Relaxed structures from a DFT study of the fcc Cu(111) / Nb-terminated A15 Nb3Al(001) junction

They can include metastable forms and reference structures, such as a clean host or a free molecule. Learned potentials proposed many of the starting structures, and made any amorphous part.

The stack (Al12Cu69Nb36), relaxed in r2SCAN under constraints:
117
Lattice="7.4584 0 0 -3.7292 10.9728 0 0 0 32" pbc="T T F"
Cu 0 1.576 6.5
Cu 2.486 1.576 6.5
Cu 4.972 1.576 6.5
Cu -1.243 3.771 6.5
Cu 1.243 3.771 6.5
Cu 3.729 3.771 6.5
Cu 0 5.965 6.5
Cu 2.486 5.965 6.5
Cu 4.972 5.965 6.5
Cu -1.243 8.16 6.5
Cu 1.243 8.16 6.5
Cu 3.729 8.16 6.5
Cu -2.486 10.354 6.5
Cu 0 10.354 6.5
Cu 2.486 10.354 6.5
Cu 1.243 0.822 8.575
Cu 3.729 0.822 8.575
Cu 6.215 0.822 8.575
Cu 0 3.016 8.575
Cu 2.486 3.016 8.575
Cu 4.972 3.016 8.575
Cu -1.243 5.211 8.575
Cu 1.243 5.211 8.575
Cu 3.729 5.211 8.575
Cu -2.486 7.406 8.575
Cu 0 7.406 8.575
Cu 2.486 7.406 8.575
Cu -1.243 9.6 8.575
Cu 1.243 9.6 8.575
Cu 3.729 9.6 8.575
Cu 4.986 0.047 10.609
Cu 2.512 0.084 10.596
Cu 3.775 2.277 10.624
Cu 6.252 2.258 10.648
Cu 4.994 4.463 10.644
Cu 1.227 6.628 10.643
Cu -1.262 6.652 10.635
Cu 3.706 6.664 10.618
Cu -0.034 8.804 10.61
Cu -2.51 8.862 10.637
Cu -0.018 0.081 10.671
Cu 1.265 2.257 10.678
Cu 0.017 4.435 10.661
Cu 2.501 4.444 10.651
Cu 2.444 8.849 10.664
Cu 0.034 10.176 12.604
Cu -2.401 10.434 12.625
Cu 5.068 1.385 12.656
Cu 2.657 1.547 12.672
Cu 6.206 3.661 12.728
Cu -0.134 5.852 12.706
Cu 2.486 5.885 12.709
Cu 4.898 5.947 12.681
Cu 1.122 7.997 12.739
Cu 3.651 8.132 12.683
Cu 1.318 3.724 12.815
Cu 3.775 3.741 12.75
Cu -1.358 8.11 12.786
Cu 0.08 1.551 12.876
Cu 2.525 10.276 12.869
Cu 4.858 2.595 14.646
Cu 1.138 6.217 14.646
Cu -2.934 9.404 14.607
Cu 4.007 0.023 14.775
Cu 1.772 1.385 14.821
Cu 0.019 3.292 14.823
Cu 5.71 5.106 14.785
Cu 3.767 6.891 14.786
Cu 1.98 8.832 14.827
Nb 6.65 0.571 15.395
Nb 2.829 4.217 15.373
Nb -0.829 7.924 15.416
Nb 0.081 5.211 16.924
Al 4.753 6.072 16.922
Al 0.997 9.77 16.913
Nb -1.775 10.594 16.885
Nb 3.777 1.59 16.953
Al 1.015 2.424 16.957
Nb 5.705 3.303 17.006
Nb 1.965 6.971 16.982
Nb 3.782 8.856 17.003
Nb 6.602 0.6 18.11
Nb 2.872 4.255 18.098
Nb -0.836 7.911 18.091
Nb 1.974 1.514 19.467
Al 4.739 2.425 19.507
Nb 0.057 3.336 19.479
Nb -1.753 5.179 19.467
Al 1.011 6.08 19.495
Nb 3.787 6.989 19.476
Nb 1.976 8.839 19.471
Al -2.701 9.75 19.49
Nb 0.058 10.656 19.458
Nb -0.848 7.913 20.749
Nb 6.61 0.595 20.752
Nb 2.88 4.258 20.757
Nb 3.772 1.529 22.039
Al 1.017 2.426 22.039
Nb 5.72 3.323 22.039
Nb 0.043 5.187 22.039
Al 4.746 6.084 22.039
Nb 1.991 6.98 22.039
Nb 3.772 8.844 22.039
Al 1.017 9.741 22.039
Nb -1.738 10.638 22.039
Nb 6.611 0.597 23.325
Nb 2.882 4.255 23.325
Nb -0.848 7.912 23.325
Nb 1.991 1.529 24.612
Al 4.746 2.426 24.612
Nb 0.043 3.323 24.612
Nb -1.738 5.187 24.612
Al 1.017 6.084 24.612
Nb 3.772 6.98 24.612
Nb 1.991 8.844 24.612
Al -2.712 9.741 24.612
Nb 0.043 10.638 24.612

The stack (Al12Cu69Nb36), relaxed in r2SCAN under constraints:
117
Lattice="7.4584 0 0 -3.7292 10.9728 0 0 0 32" pbc="T T F"
Cu 0 1.576 6.5
Cu 2.486 1.576 6.5
Cu 4.972 1.576 6.5
Cu -1.243 3.771 6.5
Cu 1.243 3.771 6.5
Cu 3.729 3.771 6.5
Cu 0 5.965 6.5
Cu 2.486 5.965 6.5
Cu 4.972 5.965 6.5
Cu -1.243 8.16 6.5
Cu 1.243 8.16 6.5
Cu 3.729 8.16 6.5
Cu -2.486 10.354 6.5
Cu 0 10.354 6.5
Cu 2.486 10.354 6.5
Cu 1.243 0.822 8.575
Cu 3.729 0.822 8.575
Cu 6.215 0.822 8.575
Cu 0 3.016 8.575
Cu 2.486 3.016 8.575
Cu 4.972 3.016 8.575
Cu -1.243 5.211 8.575
Cu 1.243 5.211 8.575
Cu 3.729 5.211 8.575
Cu -2.486 7.406 8.575
Cu 0 7.406 8.575
Cu 2.486 7.406 8.575
Cu -1.243 9.6 8.575
Cu 1.243 9.6 8.575
Cu 3.729 9.6 8.575
Cu 0.033 0.08 10.646
Cu 2.54 0.08 10.61
Cu 4.995 0.06 10.646
Cu 3.754 2.26 10.636
Cu -0.031 4.421 10.645
Cu 4.963 4.444 10.624
Cu 2.443 4.48 10.624
Cu -1.273 6.642 10.634
Cu 3.676 6.663 10.616
Cu -2.455 8.842 10.604
Cu 2.492 8.855 10.631
Cu 6.228 2.235 10.689
Cu 1.258 2.258 10.672
Cu 1.204 6.643 10.657
Cu 0.002 8.831 10.657
Cu 3.595 3.77 12.615
Cu 4.821 5.889 12.62
Cu -2.311 10.285 12.609
Cu 2.549 1.507 12.705
Cu -0.137 5.785 12.685
Cu 1.314 8.109 12.703
Cu 3.832 8.177 12.652
Cu 2.558 10.325 12.695
Cu 4.987 1.427 12.794
Cu 6.069 3.627 12.797
Cu 1.188 3.715 12.776
Cu 2.399 5.951 12.829
Cu -1.197 7.995 12.825
Cu 0.076 10.196 12.755
Cu 0.056 1.499 12.868
Cu 4.329 2.937 14.638
Cu 0.651 6.848 14.643
Cu -3.426 10.179 14.616
Cu 3.499 0.505 14.801
Cu 1.584 2.262 14.798
Cu -0.172 4.197 14.811
Cu -1.878 6.116 14.805
Cu 3.224 7.536 14.817
Cu 1.508 9.515 14.801
Nb 6.318 1.326 15.378
Nb 2.524 4.911 15.39
Nb -1.203 8.785 15.413
Nb 1.54 0.349 16.864
Al 0.638 3.151 16.944
Nb 5.307 4.04 16.887
Al 4.377 6.803 16.915
Al 0.634 10.494 16.946
Nb 3.406 2.277 16.989
Nb -0.272 5.912 17.002
Nb 1.529 7.708 16.986
Nb 3.394 9.54 17.002
Nb 6.223 1.336 18.088
Nb 2.507 4.977 18.103
Nb -1.237 8.648 18.111
Nb 3.39 0.403 19.468
Nb 1.603 2.254 19.469
Al 4.377 3.162 19.486
Nb -0.329 4.049 19.47
Nb 5.328 5.911 19.466
Al 0.633 6.814 19.519
Nb 3.399 7.71 19.47
Nb 1.595 9.578 19.485
Al -3.095 10.483 19.484
Nb 6.219 1.319 20.749
Nb 2.499 4.973 20.753
Nb -1.244 8.642 20.755
Nb 1.603 0.393 22.04
Nb 3.384 2.257 22.04
Al 0.629 3.154 22.04
Nb 5.332 4.05 22.04
Nb -0.345 5.914 22.04
Al 4.358 6.811 22.04
Nb 1.603 7.708 22.04
Nb 3.384 9.572 22.04
Al 0.629 10.469 22.04
Nb 6.223 1.325 23.326
Nb 2.494 4.982 23.326
Nb -1.235 8.64 23.326
Nb 3.384 0.393 24.613
Nb 1.603 2.257 24.613
Al 4.358 3.154 24.613
Nb -0.345 4.05 24.613
Nb 5.332 5.914 24.613
Al 0.629 6.811 24.613
Nb 3.384 7.708 24.613
Nb 1.603 9.572 24.613
Al -3.1 10.469 24.613

The stack (Al12Cu69Nb36), relaxed in r2SCAN under constraints:
117
Lattice="7.4584 0 0 -3.7292 10.9728 0 0 0 32" pbc="T T F"
Cu 0 1.576 6.5
Cu 2.486 1.576 6.5
Cu 4.972 1.576 6.5
Cu -1.243 3.771 6.5
Cu 1.243 3.771 6.5
Cu 3.729 3.771 6.5
Cu 0 5.965 6.5
Cu 2.486 5.965 6.5
Cu 4.972 5.965 6.5
Cu -1.243 8.16 6.5
Cu 1.243 8.16 6.5
Cu 3.729 8.16 6.5
Cu -2.486 10.354 6.5
Cu 0 10.354 6.5
Cu 2.486 10.354 6.5
Cu 1.243 0.822 8.575
Cu 3.729 0.822 8.575
Cu 6.215 0.822 8.575
Cu 0 3.016 8.575
Cu 2.486 3.016 8.575
Cu 4.972 3.016 8.575
Cu -1.243 5.211 8.575
Cu 1.243 5.211 8.575
Cu 3.729 5.211 8.575
Cu -2.486 7.406 8.575
Cu 0 7.406 8.575
Cu 2.486 7.406 8.575
Cu -1.243 9.6 8.575
Cu 1.243 9.6 8.575
Cu 3.729 9.6 8.575
Cu 2.531 0.087 10.616
Cu 5.002 0.056 10.614
Cu 3.768 2.279 10.641
Cu 4.971 4.469 10.64
Cu 1.21 6.616 10.632
Cu -1.277 6.654 10.627
Cu 3.679 6.665 10.614
Cu -0.023 8.813 10.603
Cu -2.495 8.864 10.633
Cu 2.454 8.851 10.649
Cu 0.009 0.077 10.675
Cu 6.243 2.249 10.652
Cu 1.268 2.251 10.684
Cu -0.007 4.419 10.654
Cu 2.472 4.447 10.653
Cu 0.099 10.166 12.625
Cu 5.05 1.387 12.695
Cu 2.644 1.547 12.721
Cu 6.106 3.654 12.723
Cu 3.693 3.788 12.732
Cu -0.182 5.81 12.682
Cu 4.847 5.99 12.663
Cu 1.166 7.988 12.679
Cu 3.697 8.149 12.66
Cu -2.341 10.407 12.658
Cu 0.044 1.533 12.849
Cu 1.239 3.696 12.836
Cu 2.416 5.881 12.754
Cu -1.302 8.103 12.77
Cu 2.555 10.282 12.815
Cu 0.933 6.417 14.631
Cu -3.226 9.552 14.609
Cu 4.528 2.61 14.652
Cu 3.648 0.096 14.778
Cu 1.575 1.589 14.821
Cu -0.205 3.412 14.817
Cu 5.373 5.106 14.788
Cu 3.507 7.009 14.789
Cu 1.675 9.002 14.801
Nb 6.39 0.695 15.372
Nb 2.539 4.346 15.364
Nb -1.126 8.023 15.436
Nb -0.194 5.328 16.894
Al 4.476 6.175 16.917
Al 0.716 9.887 16.908
Nb -2.063 10.718 16.878
Nb 3.498 1.699 16.969
Al 0.735 2.539 16.963
Nb 5.43 3.404 16.994
Nb 1.685 7.093 16.987
Nb 3.507 8.964 16.992
Nb 6.325 0.714 18.102
Nb 2.597 4.369 18.098
Nb -1.125 8.027 18.083
Nb 1.694 1.632 19.469
Al 4.462 2.541 19.506
Nb -0.224 3.449 19.473
Nb 5.425 5.292 19.46
Al 0.727 6.191 19.486
Nb 3.502 7.102 19.47
Nb 1.697 8.956 19.467
Al -2.984 9.866 19.483
Nb -0.225 10.768 19.454
Nb -1.129 8.029 20.741
Nb 6.329 0.711 20.751
Nb 2.601 4.374 20.753
Nb 3.491 1.646 22.034
Al 0.736 2.542 22.034
Nb 5.439 3.439 22.034
Nb -0.238 5.303 22.034
Al 4.465 6.2 22.034
Nb 1.71 7.097 22.034
Nb 3.491 8.961 22.034
Al 0.736 9.858 22.034
Nb -2.02 10.754 22.034
Nb 6.329 0.714 23.321
Nb 2.6 4.371 23.321
Nb -1.129 8.029 23.321
Nb 1.71 1.646 24.607
Al 4.465 2.542 24.607
Nb -0.238 3.439 24.607
Nb 5.439 5.303 24.607
Al 0.736 6.2 24.607
Nb 3.491 7.097 24.607
Nb 1.71 8.961 24.607
Al -2.994 9.858 24.607
Nb -0.238 10.754 24.607

The stack (Al12Cu70Nb36), relaxed in r2SCAN under constraints:
118
Lattice="7.4584 0 0 -3.7292 10.9728 0 0 0 32" pbc="T T F"
Cu 0 1.576 6.5
Cu 2.486 1.576 6.5
Cu 4.972 1.576 6.5
Cu -1.243 3.771 6.5
Cu 1.243 3.771 6.5
Cu 3.729 3.771 6.5
Cu 0 5.965 6.5
Cu 2.486 5.965 6.5
Cu 4.972 5.965 6.5
Cu -1.243 8.16 6.5
Cu 1.243 8.16 6.5
Cu 3.729 8.16 6.5
Cu -2.486 10.354 6.5
Cu 0 10.354 6.5
Cu 2.486 10.354 6.5
Cu 1.243 0.822 8.575
Cu 3.729 0.822 8.575
Cu 6.215 0.822 8.575
Cu 0 3.016 8.575
Cu 2.486 3.016 8.575
Cu 4.972 3.016 8.575
Cu -1.243 5.211 8.575
Cu 1.243 5.211 8.575
Cu 3.729 5.211 8.575
Cu -2.486 7.406 8.575
Cu 0 7.406 8.575
Cu 2.486 7.406 8.575
Cu -1.243 9.6 8.575
Cu 1.243 9.6 8.575
Cu 3.729 9.6 8.575
Cu 4.997 0.063 10.647
Cu 1.226 2.237 10.626
Cu 2.467 4.406 10.573
Cu -0.046 4.477 10.621
Cu 1.217 6.669 10.615
Cu 3.75 6.651 10.581
Cu 2.509 8.839 10.642
Cu -2.445 8.863 10.632
Cu 0.022 0.067 10.653
Cu 2.51 0.062 10.668
Cu 3.72 2.249 10.676
Cu 6.208 2.258 10.652
Cu 4.922 4.456 10.681
Cu -1.271 6.661 10.673
Cu 0.037 8.844 10.664
Cu 2.522 5.837 12.469
Cu 1.158 3.72 12.594
Cu 3.859 8.041 12.621
Cu 4.936 1.48 12.742
Cu 6.144 3.701 12.693
Cu -0.018 5.97 12.719
Cu 0.079 10.289 12.735
Cu 2.564 10.269 12.721
Cu -0.023 1.51 12.794
Cu 2.39 1.476 12.754
Cu -1.124 8.125 12.751
Cu -2.487 10.277 12.765
Cu 3.62 3.622 12.898
Cu 4.967 5.82 12.883
Cu 1.394 8.083 12.862
Cu 1.46 5.266 14.502
Cu 3.183 6.742 14.548
Cu 6.102 2.344 14.702
Cu -1.16 9.706 14.701
Cu 1.442 2.925 14.814
Cu -0.838 4.886 14.824
Cu 3.557 9.086 14.805
Cu 3.527 1.491 14.87
Cu -1.932 7.208 14.879
Cu 1.512 10.682 14.855
Nb 0.616 0.542 15.451
Nb 4.109 4.284 15.479
Nb 0.755 7.853 15.482
Al 2.469 2.372 17.025
Nb -0.313 3.263 17.005
Al -1.229 6.065 16.992
Nb -2.153 8.874 17.038
Al 2.511 9.744 17.005
Nb -0.282 10.603 17.037
Nb 5.276 1.523 17.066
Nb 1.551 5.153 17.05
Nb 3.466 6.987 17.075
Nb 0.626 0.576 18.211
Nb 4.35 4.215 18.157
Nb 0.646 7.914 18.153
Nb 1.521 3.318 19.544
Nb -0.269 5.165 19.528
Nb -2.192 6.97 19.534
Nb 3.459 1.511 19.56
Al 6.224 2.413 19.574
Al 2.495 6.067 19.573
Nb 3.468 8.82 19.551
Al -1.228 9.729 19.577
Nb 1.536 10.627 19.554
Nb 0.628 0.584 20.844
Nb 4.355 4.24 20.824
Nb 0.632 7.897 20.826
Nb 5.251 1.514 22.114
Al 2.496 2.411 22.114
Nb -0.259 3.307 22.114
Nb 1.522 5.172 22.114
Al -1.233 6.068 22.114
Nb 3.47 6.965 22.114
Nb -2.207 8.829 22.114
Al 2.496 9.726 22.114
Nb -0.259 10.623 22.114
Nb 0.632 0.582 23.401
Nb 4.361 4.239 23.401
Nb 0.632 7.897 23.401
Nb 3.47 1.514 24.688
Al 6.225 2.411 24.688
Nb 1.522 3.307 24.688
Nb -0.259 5.172 24.688
Al 2.496 6.068 24.688
Nb -2.207 6.965 24.688
Nb 3.47 8.829 24.688
Al -1.233 9.726 24.688
Nb 1.522 10.623 24.688

The stack (Al12Cu72Nb36), relaxed in r2SCAN under constraints:
120
Lattice="7.4584 0 0 -3.7292 10.9728 0 0 0 32" pbc="T T F"
Cu 0 1.576 6.5
Cu 2.486 1.576 6.5
Cu 4.972 1.576 6.5
Cu -1.243 3.771 6.5
Cu 1.243 3.771 6.5
Cu 3.729 3.771 6.5
Cu 0 5.965 6.5
Cu 2.486 5.965 6.5
Cu 4.972 5.965 6.5
Cu -1.243 8.16 6.5
Cu 1.243 8.16 6.5
Cu 3.729 8.16 6.5
Cu -2.486 10.354 6.5
Cu 0 10.354 6.5
Cu 2.486 10.354 6.5
Cu 1.243 0.822 8.575
Cu 3.729 0.822 8.575
Cu 6.215 0.822 8.575
Cu 0 3.016 8.575
Cu 2.486 3.016 8.575
Cu 4.972 3.016 8.575
Cu -1.243 5.211 8.575
Cu 1.243 5.211 8.575
Cu 3.729 5.211 8.575
Cu -2.486 7.406 8.575
Cu 0 7.406 8.575
Cu 2.486 7.406 8.575
Cu -1.243 9.6 8.575
Cu 1.243 9.6 8.575
Cu 3.729 9.6 8.575
Cu 2.508 0.06 10.645
Cu -0.001 4.439 10.636
Cu 2.481 4.436 10.642
Cu 4.967 4.437 10.649
Cu -1.256 6.646 10.639
Cu 3.721 6.623 10.608
Cu 1.239 6.656 10.627
Cu -2.477 8.834 10.607
Cu 2.491 8.86 10.625
Cu 0 0.075 10.656
Cu 4.971 0.063 10.675
Cu 1.247 2.248 10.653
Cu 6.218 2.243 10.663
Cu 3.739 2.257 10.66
Cu -0.005 8.857 10.66
Cu 3.75 8.047 12.606
Cu -2.451 10.246 12.644
Cu 2.509 1.488 12.705
Cu -1.24 3.694 12.71
Cu 1.238 3.687 12.735
Cu -0.01 5.9 12.657
Cu 2.469 5.863 12.689
Cu 4.924 5.853 12.71
Cu -1.238 8.102 12.74
Cu 1.266 8.139 12.667
Cu 0.003 1.528 12.8
Cu 4.981 1.491 12.783
Cu 3.696 3.704 12.768
Cu 2.508 10.322 12.76
Cu 0.003 10.279 12.864
Cu 2.556 7.306 14.646
Cu 3.828 9.393 14.636
Cu 1.32 0.586 14.664
Cu 4.972 3.015 14.735
Cu -1.252 5.207 14.73
Cu -2.443 7.266 14.725
Cu 0.121 7.34 14.691
Cu 2.407 2.818 14.845
Cu 1.195 5.154 14.778
Cu 3.766 0.757 14.943
Cu -0.01 3.055 14.928
Cu 1.38 9.529 14.884
Nb 6.345 0.822 15.338
Nb 3.563 5.085 15.633
Nb -1.122 9.409 15.636
Al 1.205 3.592 17.048
Nb 0.08 6.267 17.138
Nb 1.933 7.993 17.134
Nb 1.958 0.759 17.22
Nb 3.898 2.52 17.176
Nb 5.735 4.295 17.176
Al 4.791 7.168 17.181
Nb 3.768 9.911 17.218
Al 0.936 10.7 17.208
Nb 6.608 1.588 18.231
Nb 2.964 5.362 18.32
Nb -0.855 8.939 18.35
Nb 1.987 2.58 19.626
Nb 0.112 4.372 19.602
Nb 3.799 0.725 19.695
Al 4.78 3.463 19.696
Nb -1.708 6.2 19.682
Al 1.043 7.128 19.68
Nb 3.794 8.043 19.681
Nb 1.987 9.891 19.678
Al -2.703 10.797 19.711
Nb 6.637 1.644 20.94
Nb 2.926 5.289 20.938
Nb -0.841 8.971 20.962
Nb 2.011 0.718 22.231
Nb 3.793 2.582 22.231
Al 1.037 3.479 22.231
Nb 5.741 4.375 22.231
Nb 0.063 6.24 22.231
Al 4.767 7.136 22.231
Nb 2.011 8.033 22.231
Nb 3.793 9.897 22.231
Al 1.037 10.794 22.231
Nb 6.631 1.65 23.518
Nb 2.902 5.308 23.518
Nb -0.827 8.965 23.518
Nb 3.793 0.718 24.805
Nb 2.011 2.582 24.805
Al 4.767 3.479 24.805
Nb 0.063 4.375 24.805
Nb -1.718 6.24 24.805
Al 1.037 7.136 24.805
Nb 3.793 8.033 24.805
Nb 2.011 9.897 24.805
Al -2.692 10.794 24.805

The stack (Al12Cu72Nb36), relaxed in r2SCAN under constraints:
120
Lattice="7.4584 0 0 -3.7292 10.9728 0 0 0 32" pbc="T T F"
Cu 0 1.576 6.5
Cu 2.486 1.576 6.5
Cu 4.972 1.576 6.5
Cu -1.243 3.771 6.5
Cu 1.243 3.771 6.5
Cu 3.729 3.771 6.5
Cu 0 5.965 6.5
Cu 2.486 5.965 6.5
Cu 4.972 5.965 6.5
Cu -1.243 8.16 6.5
Cu 1.243 8.16 6.5
Cu 3.729 8.16 6.5
Cu -2.486 10.354 6.5
Cu 0 10.354 6.5
Cu 2.486 10.354 6.5
Cu 1.243 0.822 8.575
Cu 3.729 0.822 8.575
Cu 6.215 0.822 8.575
Cu 0 3.016 8.575
Cu 2.486 3.016 8.575
Cu 4.972 3.016 8.575
Cu -1.243 5.211 8.575
Cu 1.243 5.211 8.575
Cu 3.729 5.211 8.575
Cu -2.486 7.406 8.575
Cu 0 7.406 8.575
Cu 2.486 7.406 8.575
Cu -1.243 9.6 8.575
Cu 1.243 9.6 8.575
Cu 3.729 9.6 8.575
Cu 4.966 0.041 10.646
Cu 2.49 0.061 10.623
Cu 7.435 0.062 10.646
Cu 1.225 2.267 10.617
Cu 3.733 2.269 10.616
Cu 6.21 2.25 10.63
Cu 0.009 4.463 10.636
Cu 2.492 4.466 10.634
Cu 4.977 4.467 10.626
Cu -1.24 6.651 10.644
Cu -2.483 8.833 10.639
Cu 1.255 6.657 10.662
Cu 3.731 6.652 10.653
Cu -0.004 8.829 10.669
Cu 2.48 8.852 10.665
Cu 2.467 1.55 12.614
Cu -2.516 10.321 12.648
Cu -0.009 1.499 12.738
Cu 4.949 1.462 12.666
Cu -1.228 3.699 12.657
Cu 1.291 3.746 12.709
Cu 3.75 3.734 12.694
Cu 0.002 5.906 12.71
Cu 4.979 5.909 12.735
Cu 3.711 8.109 12.708
Cu 2.523 5.894 12.77
Cu -1.245 8.067 12.796
Cu 1.237 8.11 12.785
Cu -0.023 10.248 12.76
Cu 2.481 10.295 12.859
Cu 2.388 0.206 14.644
Cu 1.197 2.335 14.729
Cu 3.657 2.292 14.657
Cu 6.092 2.259 14.695
Cu 0.013 4.394 14.735
Cu 1.25 6.585 14.741
Cu -2.556 9.012 14.669
Cu 5.025 4.444 14.785
Cu 3.815 6.781 14.849
Cu 4.837 0.069 14.885
Cu -1.228 6.545 14.927
Cu 2.456 8.843 14.944
Nb -0.125 8.775 15.34
Nb 7.338 0.19 15.634
Nb 2.659 4.517 15.634
Al 5.022 6.008 17.048
Nb 4.299 1.604 17.135
Nb 6.151 3.331 17.137
Al 1.44 2.429 17.18
Nb 0.491 5.302 17.178
Nb 2.327 7.079 17.177
Nb 4.268 8.841 17.22
Al 1.56 9.871 17.208
Nb -1.271 10.661 17.218
Nb -0.382 8.01 18.232
Nb 3.265 4.237 18.321
Nb 7.082 0.659 18.351
Nb -1.341 5.228 19.601
Nb 4.24 7.017 19.627
Nb 2.436 1.557 19.68
Al 5.186 2.47 19.681
Nb 0.478 3.396 19.684
Al 1.448 6.135 19.697
Nb 2.43 8.875 19.696
Al -2.256 9.774 19.711
Nb 0.511 10.678 19.68
Nb 3.302 4.308 20.938
Nb -0.409 7.954 20.94
Nb 7.069 0.626 20.963
Nb 4.218 1.564 22.232
Al 1.462 2.46 22.232
Nb 6.166 3.357 22.232
Nb 0.488 5.221 22.232
Al 5.192 6.118 22.232
Nb 2.436 7.015 22.232
Nb 4.218 8.879 22.232
Al 1.462 9.775 22.232
Nb -1.293 10.672 22.232
Nb 7.056 0.631 23.518
Nb 3.327 4.289 23.518
Nb -0.402 7.947 23.518
Nb 2.436 1.564 24.805
Al 5.192 2.46 24.805
Nb 0.488 3.357 24.805
Nb -1.293 5.221 24.805
Al 1.462 6.118 24.805
Nb 4.218 7.015 24.805
Nb 2.436 8.879 24.805
Al -2.267 9.775 24.805
Nb 0.488 10.672 24.805

The stack (Al12Cu71Nb36), relaxed in r2SCAN under constraints:
119
Lattice="7.4584 0 0 -3.7292 10.9728 0 0 0 32" pbc="T T F"
Cu 0 1.576 6.5
Cu 2.486 1.576 6.5
Cu 4.972 1.576 6.5
Cu -1.243 3.771 6.5
Cu 1.243 3.771 6.5
Cu 3.729 3.771 6.5
Cu 0 5.965 6.5
Cu 2.486 5.965 6.5
Cu 4.972 5.965 6.5
Cu -1.243 8.16 6.5
Cu 1.243 8.16 6.5
Cu 3.729 8.16 6.5
Cu -2.486 10.354 6.5
Cu 0 10.354 6.5
Cu 2.486 10.354 6.5
Cu 1.243 0.822 8.575
Cu 3.729 0.822 8.575
Cu 6.215 0.822 8.575
Cu 0 3.016 8.575
Cu 2.486 3.016 8.575
Cu 4.972 3.016 8.575
Cu -1.243 5.211 8.575
Cu 1.243 5.211 8.575
Cu 3.729 5.211 8.575
Cu -2.486 7.406 8.575
Cu 0 7.406 8.575
Cu 2.486 7.406 8.575
Cu -1.243 9.6 8.575
Cu 1.243 9.6 8.575
Cu 3.729 9.6 8.575
Cu 7.424 0.045 10.599
Cu 2.472 0.057 10.642
Cu 1.25 2.231 10.574
Cu 6.197 2.278 10.625
Cu -0.002 4.47 10.625
Cu 2.521 4.464 10.604
Cu 1.254 6.642 10.646
Cu -0.007 8.82 10.647
Cu 4.947 0.07 10.665
Cu 3.717 2.275 10.676
Cu 4.967 4.466 10.673
Cu -1.228 6.638 10.693
Cu 3.756 6.661 10.65
Cu -2.483 8.829 10.652
Cu 2.479 8.848 10.652
Cu 1.312 3.646 12.523
Cu 0.008 1.5 12.574
Cu 4.971 1.554 12.727
Cu -1.211 3.769 12.709
Cu 2.56 5.884 12.661
Cu 1.254 8.086 12.727
Cu -0.07 10.201 12.703
Cu -2.587 10.281 12.655
Cu 2.52 1.48 12.763
Cu 0.062 5.926 12.841
Cu 5.023 5.893 12.819
Cu -1.275 8.067 12.797
Cu 3.67 8.123 12.752
Cu 2.412 10.291 12.787
Cu 3.746 3.693 12.873
Cu 0.173 2.953 14.542
Cu 1.483 4.82 14.557
Cu 3.979 0.397 14.73
Cu 1.206 0.811 14.684
Cu 6.337 0.9 14.67
Cu 2.192 7.007 14.839
Cu 4.749 7.447 14.77
Cu -1.755 9.671 14.824
Cu 5.274 3.08 14.898
Cu 3.874 5.112 14.937
Cu 0.158 8.368 14.878
Nb 2.777 2.641 15.524
Nb -0.899 5.57 15.485
Nb 2.739 9.429 15.509
Al 0.861 0.214 17.039
Nb 5.437 1.181 17.099
Nb -0.073 3.004 17.089
Al 4.655 3.986 17.14
Nb 1.861 4.838 17.144
Nb 3.723 6.729 17.136
Al 0.933 7.551 17.057
Nb -1.871 8.427 17.139
Nb -0.01 10.266 17.093
Nb 2.772 2.091 18.225
Nb -0.944 5.751 18.242
Nb 2.765 9.4 18.245
Al 4.617 0.255 19.631
Nb -0.084 1.154 19.575
Nb 5.597 3.01 19.619
Al 0.891 3.91 19.629
Nb 3.658 4.818 19.631
Nb 1.864 6.667 19.605
Nb -0.053 8.477 19.602
Nb -1.874 10.339 19.597
Al 4.635 7.58 19.66
Nb 2.75 2.099 20.884
Nb -0.964 5.743 20.905
Nb 2.76 9.41 20.898
Al 0.9 0.256 22.177
Nb 5.603 1.153 22.177
Nb -0.074 3.017 22.177
Al 4.629 3.914 22.177
Nb 1.874 4.81 22.177
Nb 3.655 6.675 22.177
Al 0.9 7.571 22.177
Nb -1.856 8.468 22.177
Nb -0.074 10.332 22.177
Nb 2.764 2.085 23.464
Nb -0.965 5.742 23.464
Nb 2.764 9.4 23.464
Al 4.629 0.256 24.75
Nb -0.074 1.153 24.75
Nb 5.603 3.017 24.75
Al 0.9 3.914 24.75
Nb 3.655 4.81 24.75
Nb 1.874 6.675 24.75
Al 4.629 7.571 24.75
Nb -0.074 8.468 24.75
Nb -1.856 10.332 24.75
